Relaxed structures: R-3m Bi4Se3(0001) on Pm-3m TmAu(110)

10 cells of Bi4Se3(0001) on 9 of TmAu(110), with [4-510] along [1-13]; the film is strained by +3.1% and −3.9% in the plane and +1.2% along its normal. The learned potential PET-MAD placed the film on the substrate, for up to three pairs of terminations. DFT then relaxed up to 6 Å on each side of the interface, with the rest of the substrate held and the rest of the film rigid, and the same atoms of each slab alone.

The interface (45 Au, 40 Bi, 30 Se and 45 Tm atoms), relaxed in r2SCAN+rVV10:
160
Lattice="10.5287 4.9633 0 -10.5287 9.9265 0 0 0 38.4" pbc="T T F"
Tm -3.51 4.962 7.083
Tm -0.001 4.962 7.083
Tm 3.509 4.962 7.083
Tm 7.018 4.962 7.083
Tm 10.528 4.962 7.083
Tm -7.02 9.926 7.083
Tm -3.51 9.926 7.083
Tm -0.001 9.926 7.083
Tm 3.509 9.926 7.083
Au -1.76 2.479 7.393
Au 1.75 2.48 7.393
Au 5.259 2.479 7.393
Au -5.27 7.443 7.393
Au -1.76 7.443 7.393
Au 1.75 7.443 7.393
Au 5.259 7.443 7.393
Au -1.76 12.406 7.393
Au 1.749 12.406 7.393
Au -1.755 4.957 9.577
Au 1.754 4.957 9.577
Au 5.264 4.957 9.577
Au 8.773 4.957 9.577
Au -8.775 9.92 9.577
Au -5.265 9.92 9.577
Au -1.755 9.92 9.577
Au 1.754 9.92 9.577
Au 5.264 9.92 9.577
Tm -0.003 2.475 9.775
Tm 3.507 2.475 9.775
Tm -7.022 7.438 9.775
Tm -3.512 7.438 9.775
Tm -0.003 7.438 9.775
Tm 3.507 7.438 9.775
Tm 7.016 7.438 9.775
Tm -3.512 12.402 9.775
Tm -0.003 12.402 9.775
Tm 0 0 12.323
Au -1.755 2.482 12.323
Au 1.755 2.482 12.323
Au 5.264 2.482 12.323
Tm -3.51 4.963 12.323
Tm 0 4.963 12.323
Tm 3.51 4.963 12.323
Tm 7.019 4.963 12.323
Au -5.264 7.445 12.323
Au -1.755 7.445 12.323
Au 1.755 7.445 12.323
Au 5.264 7.445 12.323
Tm -7.019 9.927 12.323
Tm -3.51 9.927 12.323
Tm 0 9.927 12.323
Tm 3.51 9.927 12.323
Au -1.755 12.408 12.323
Au 1.755 12.408 12.323
Tm 0.014 2.467 14.734
Tm 3.477 2.5 14.692
Tm -6.98 7.422 14.729
Tm 7.023 7.449 14.694
Tm 3.493 7.462 14.737
Tm -3.543 12.415 14.715
Tm 0.038 12.356 14.74
Tm -3.474 7.467 14.773
Tm -0.012 7.49 14.753
Au 1.723 4.941 14.935
Au -8.771 9.883 14.896
Au 5.258 9.915 14.864
Au -1.737 4.984 14.96
Au 5.291 4.998 14.955
Au 8.831 4.952 14.989
Au -5.166 9.945 15
Au -1.745 9.957 15.084
Au 1.763 9.941 15.163
Au 5.083 2.513 16.921
Au -1.795 2.621 16.886
Au 1.707 7.404 16.922
Au 5.32 7.554 16.908
Au -1.794 12.403 16.866
Au 1.788 2.458 17.002
Au -5.201 7.464 16.966
Au -1.724 7.487 17.005
Au 1.961 12.364 17.017
Tm -7.005 9.954 17.387
Tm 0.086 14.767 17.444
Tm -3.501 5.036 17.544
Tm -0.001 4.952 17.506
Tm 3.473 5.009 17.496
Tm 7.032 4.959 17.515
Tm 3.576 9.892 17.608
Tm -3.482 9.979 17.709
Tm 0.018 9.961 17.745
Se 8.954 6.203 19.11
Se -3.854 12.53 19.146
Se -0.256 12.445 19.22
Se 5.261 6.139 19.272
Se 1.845 8.626 19.391
Se -5.381 9.124 19.482
Se -1.753 5.357 19.622
Se 1.678 4.828 19.694
Bi 1.721 1.451 19.86
Se -5.229 5.255 19.863
Bi -8.187 8.102 19.902
Se -1.766 9.261 19.87
Bi -6.111 11.858 21.15
Bi -1.999 11.713 21.329
Bi 3.885 4.983 21.457
Bi 7.814 5.425 21.521
Bi 0.138 6.783 21.489
Bi 2.921 10.145 21.49
Bi -3.411 3.5 21.612
Bi -4.035 7.74 21.606
Se -6.317 7.264 23.198
Se -1.35 2.181 23.282
Se -2.226 6.192 23.271
Se 4.949 8.147 23.332
Se 0.711 9.106 23.261
Se -3.558 10.002 23.279
Se 5.984 4.166 23.448
Se 1.59 5.196 23.357
Se -0.334 13.051 23.402
Se -7.641 11.144 23.477
Bi 0.424 0.54 25.173
Bi 3.583 3.518 25.173
Bi -0.628 4.511 25.173
Bi -4.84 5.503 25.173
Bi 6.742 6.496 25.173
Bi 2.53 7.489 25.173
Bi -1.681 8.481 25.173
Bi -5.893 9.474 25.173
Bi 1.477 11.459 25.173
Bi -2.734 12.452 25.173
Se 1.198 2.87 26.679
Se -3.014 3.862 26.679
Se 8.568 4.855 26.679
Se 4.356 5.848 26.679
Se 0.145 6.84 26.679
Se -4.067 7.833 26.679
Se -8.278 8.826 26.679
Se 3.303 9.818 26.679
Se -0.908 10.811 26.679
Se -5.12 11.804 26.679
Bi -1.129 2.241 29.291
Bi 6.241 4.226 29.291
Bi 2.029 5.219 29.291
Bi -2.182 6.212 29.291
Bi -6.394 7.204 29.291
Bi 5.188 8.197 29.291
Bi 0.977 9.19 29.291
Bi -3.235 10.182 29.291
Bi -7.446 11.175 29.291
Bi -0.076 13.16 29.291
Bi 0.697 0.6 31.049
Bi 3.856 3.578 31.049
Bi -0.356 4.571 31.049
Bi -4.567 5.563 31.049
Bi 7.014 6.556 31.049
Bi 2.803 7.549 31.049
Bi -1.409 8.541 31.049
Bi -5.62 9.534 31.049
Bi 1.75 11.519 31.049
Bi -2.462 12.512 31.049

The strained slab of R-3m Bi4Se3(0001) alone (40 Bi and 30 Se atoms), relaxed in r2SCAN+rVV10:
70
Lattice="10.5287 4.9633 0 -10.5287 9.9265 0 0 0 25.6" pbc="T T F"
Se 0.297 0.557 7.26
Se 3.455 3.536 7.26
Se -0.756 4.529 7.256
Se -4.968 5.52 7.261
Se 6.614 6.514 7.26
Se 2.402 7.508 7.259
Se -1.809 8.499 7.258
Se -6.02 9.492 7.258
Se 1.349 11.477 7.257
Se -2.86 12.47 7.258
Bi 1.018 2.877 8.731
Bi -3.191 3.87 8.731
Bi 8.39 4.862 8.732
Bi 4.177 5.856 8.731
Bi -0.034 6.848 8.732
Bi -4.245 7.84 8.731
Bi -8.456 8.832 8.731
Bi 3.124 9.827 8.732
Bi -1.086 10.819 8.73
Bi -5.296 11.811 8.731
Se -1.342 2.232 10.639
Se 6.028 4.218 10.639
Se 1.816 5.21 10.64
Se -2.395 6.203 10.639
Se -6.606 7.195 10.639
Se 4.975 8.188 10.639
Se 0.764 9.181 10.639
Se -3.447 10.173 10.639
Se -7.659 11.166 10.639
Se -0.29 13.151 10.64
Bi 0.446 0.583 12.467
Bi 3.604 3.561 12.467
Bi -0.607 4.554 12.467
Bi -4.819 5.546 12.467
Bi 6.763 6.539 12.467
Bi 2.551 7.532 12.467
Bi -1.66 8.524 12.467
Bi -5.871 9.517 12.467
Bi 1.499 11.502 12.467
Bi -2.713 12.495 12.467
Se 1.219 2.913 13.973
Se -2.993 3.905 13.973
Se 8.589 4.898 13.973
Se 4.378 5.891 13.973
Se 0.166 6.883 13.973
Se -4.045 7.876 13.973
Se -8.257 8.869 13.973
Se 3.325 9.861 13.973
Se -0.887 10.854 13.973
Se -5.098 11.846 13.973
Bi -1.108 2.284 16.586
Bi 6.262 4.269 16.586
Bi 2.051 5.262 16.586
Bi -2.161 6.255 16.586
Bi -6.372 7.247 16.586
Bi 5.209 8.24 16.586
Bi 0.998 9.232 16.586
Bi -3.214 10.225 16.586
Bi -7.425 11.218 16.586
Bi -0.055 13.203 16.586
Bi 0.718 0.643 18.344
Bi 3.877 3.621 18.344
Bi -0.335 4.614 18.344
Bi -4.546 5.606 18.344
Bi 7.035 6.599 18.344
Bi 2.824 7.592 18.344
Bi -1.388 8.584 18.344
Bi -5.599 9.577 18.344
Bi 1.771 11.562 18.344
Bi -2.44 12.555 18.344

The interface (45 Au, 40 Bi, 30 Se and 45 Tm atoms), relaxed in r2SCAN+rVV10:
160
Lattice="10.5287 4.9633 0 -10.5287 9.9265 0 0 0 38.4" pbc="T T F"
Tm -3.51 4.962 7.1
Tm -0.001 4.962 7.1
Tm 3.509 4.962 7.1
Tm 7.018 4.962 7.1
Tm 10.528 4.962 7.1
Tm -7.02 9.926 7.1
Tm -3.51 9.926 7.1
Tm -0.001 9.926 7.1
Tm 3.509 9.926 7.1
Au -1.76 2.479 7.409
Au 1.75 2.48 7.409
Au 5.259 2.479 7.409
Au -5.27 7.443 7.409
Au -1.76 7.443 7.409
Au 1.75 7.443 7.409
Au 5.259 7.443 7.409
Au -1.76 12.406 7.409
Au 1.749 12.406 7.409
Au -1.755 4.957 9.594
Au 1.754 4.957 9.594
Au 5.264 4.957 9.594
Au 8.773 4.957 9.594
Au -8.775 9.92 9.594
Au -5.265 9.92 9.594
Au -1.755 9.92 9.594
Au 1.754 9.92 9.594
Au 5.264 9.92 9.594
Tm -0.003 2.475 9.792
Tm 3.507 2.475 9.792
Tm -7.022 7.438 9.792
Tm -3.512 7.438 9.792
Tm -0.003 7.438 9.792
Tm 3.507 7.438 9.792
Tm 7.016 7.438 9.792
Tm -3.512 12.402 9.792
Tm -0.003 12.402 9.792
Tm 0 0 12.34
Au -1.755 2.482 12.34
Au 1.755 2.482 12.34
Au 5.264 2.482 12.34
Tm -3.51 4.963 12.34
Tm 0 4.963 12.34
Tm 3.51 4.963 12.34
Tm 7.019 4.963 12.34
Au -5.264 7.445 12.34
Au -1.755 7.445 12.34
Au 1.755 7.445 12.34
Au 5.264 7.445 12.34
Tm -7.019 9.927 12.34
Tm -3.51 9.927 12.34
Tm 0 9.927 12.34
Tm 3.51 9.927 12.34
Au -1.755 12.408 12.34
Au 1.755 12.408 12.34
Tm 7.025 7.44 14.746
Tm -3.477 12.37 14.728
Tm 0.004 2.482 14.753
Tm 3.502 2.474 14.767
Au 5.239 4.948 14.836
Au -5.249 5.009 14.798
Au -1.715 5.014 14.766
Tm -7.022 7.438 14.815
Tm -3.495 7.505 14.776
Tm 0.016 7.485 14.763
Tm 3.529 7.477 14.799
Tm 0.034 12.412 14.782
Au 1.803 4.989 14.87
Au 8.807 4.979 14.899
Au -8.733 9.944 14.935
Au -5.31 9.915 14.945
Au -1.642 9.948 15.047
Au 1.772 9.947 15.091
Au -1.763 2.525 17.017
Au 1.716 2.518 17.028
Au 1.693 7.486 17.048
Au -5.184 12.334 16.96
Au -1.73 12.426 17.023
Au -5.275 7.444 17.073
Au -1.768 7.468 17.064
Au 5.355 7.493 17.05
Au 1.718 12.449 17.105
Tm -3.449 5.007 17.232
Tm 6.97 4.919 17.288
Tm 0.021 4.976 17.287
Tm -0.025 0.034 17.395
Tm 3.572 4.98 17.381
Tm -3.519 9.92 17.398
Tm -7.051 9.899 17.489
Tm 3.601 9.921 17.487
Tm 0.036 9.996 17.561
Bi 3.672 2.582 19.514
Bi 3.006 7.31 19.686
Bi 8.267 6.398 19.788
Bi -2.175 12.184 19.904
Bi -1.014 7.927 19.956
Bi 2.174 11.19 20.048
Bi 5.331 5.255 20.099
Bi -5.134 9.288 20.223
Bi -4.201 5.225 20.256
Bi 0.11 4.244 20.39
Bi -9.33 10.113 20.359
Bi -0.348 10.434 21.603
Bi -4.651 11.888 21.714
Bi 3.914 9.315 21.814
Bi 9.231 4.387 21.895
Bi 0.969 6.657 21.924
Bi -3.329 7.577 21.917
Bi -2.36 3.528 21.967
Bi -7.474 8.406 21.96
Bi 1.918 2.549 22.051
Se -0.425 1.863 24.284
Se 6.935 3.885 24.343
Se 2.743 4.887 24.312
Se -1.465 5.846 24.284
Se -5.661 6.816 24.302
Se 5.86 7.836 24.321
Se -2.526 9.855 24.306
Se -6.727 10.786 24.3
Se 0.648 12.799 24.295
Se 1.67 8.872 24.351
Bi 4.52 3.217 25.859
Bi 0.309 4.21 25.859
Bi -3.903 5.202 25.859
Bi 7.679 6.195 25.859
Bi 3.467 7.188 25.859
Bi -0.744 8.18 25.859
Bi -4.956 9.173 25.859
Bi -9.167 10.166 25.859
Bi 2.414 11.158 25.859
Bi -1.797 12.151 25.859
Se 2.139 2.572 27.682
Se -2.072 3.565 27.682
Se 9.509 4.557 27.682
Se 5.298 5.55 27.682
Se 1.087 6.543 27.682
Se -3.125 7.535 27.682
Se -7.336 8.528 27.682
Se 4.245 9.521 27.682
Se 0.034 10.513 27.682
Se -4.178 11.506 27.682
Bi -0.242 1.93 29.589
Bi 7.128 3.915 29.589
Bi 2.916 4.908 29.589
Bi -1.295 5.9 29.589
Bi -5.507 6.893 29.589
Bi 6.075 7.885 29.589
Bi 1.863 8.878 29.589
Bi -2.348 9.871 29.589
Bi -6.56 10.863 29.589
Bi 0.81 12.849 29.589
Se 4.704 3.257 31.06
Se 0.492 4.25 31.06
Se -3.719 5.242 31.06
Se 7.862 6.235 31.06
Se 3.651 7.227 31.06
Se -0.56 8.22 31.06
Se -4.772 9.213 31.06
Se -8.983 10.205 31.06
Se 2.598 11.198 31.06
Se -1.613 12.191 31.06

The strained slab of R-3m Bi4Se3(0001) alone (40 Bi and 30 Se atoms), relaxed in r2SCAN+rVV10:
70
Lattice="10.5287 4.9633 0 -10.5287 9.9265 0 0 0 25.6" pbc="T T F"
Bi 4.334 3.196 7.266
Bi 0.123 4.189 7.266
Bi -4.088 5.182 7.266
Bi 7.493 6.174 7.266
Bi 3.282 7.167 7.266
Bi -0.93 8.16 7.266
Bi -5.141 9.152 7.266
Bi -9.353 10.145 7.266
Bi 2.229 11.137 7.266
Bi -1.983 12.13 7.266
Bi 1.951 2.559 9.018
Bi -2.261 3.552 9.017
Bi 9.321 4.545 9.018
Bi 5.109 5.537 9.018
Bi 0.898 6.53 9.017
Bi -3.314 7.523 9.018
Bi -7.525 8.515 9.018
Bi 4.056 9.508 9.018
Bi -0.155 10.501 9.018
Bi -4.367 11.493 9.018
Se -0.389 1.917 11.616
Se 6.981 3.902 11.616
Se 2.769 4.895 11.616
Se -1.442 5.887 11.616
Se -5.654 6.88 11.616
Se 5.928 7.873 11.616
Se 1.717 8.865 11.615
Se -2.495 9.858 11.616
Se -6.706 10.851 11.616
Se 0.664 12.836 11.616
Bi 4.561 3.249 13.144
Bi 0.35 4.242 13.144
Bi -3.862 5.235 13.144
Bi 7.72 6.227 13.144
Bi 3.508 7.22 13.144
Bi -0.703 8.213 13.144
Bi -4.915 9.205 13.144
Bi -9.126 10.198 13.144
Bi 2.455 11.19 13.144
Bi -1.756 12.183 13.144
Se 2.181 2.604 14.966
Se -2.031 3.597 14.966
Se 9.55 4.589 14.966
Se 5.339 5.582 14.966
Se 1.128 6.575 14.966
Se -3.084 7.568 14.966
Se -7.295 8.56 14.966
Se 4.286 9.553 14.966
Se 0.075 10.545 14.966
Se -4.137 11.538 14.966
Bi -0.202 1.962 16.874
Bi 7.169 3.947 16.874
Bi 2.957 4.94 16.874
Bi -1.254 5.932 16.874
Bi -5.466 6.925 16.874
Bi 6.116 7.918 16.874
Bi 1.904 8.91 16.874
Bi -2.307 9.903 16.874
Bi -6.519 10.896 16.874
Bi 0.851 12.881 16.874
Se 4.745 3.289 18.345
Se 0.533 4.282 18.345
Se -3.678 5.274 18.345
Se 7.903 6.267 18.345
Se 3.692 7.26 18.345
Se -0.519 8.252 18.345
Se -4.731 9.245 18.345
Se -8.942 10.238 18.345
Se 2.639 11.23 18.345
Se -1.572 12.223 18.345
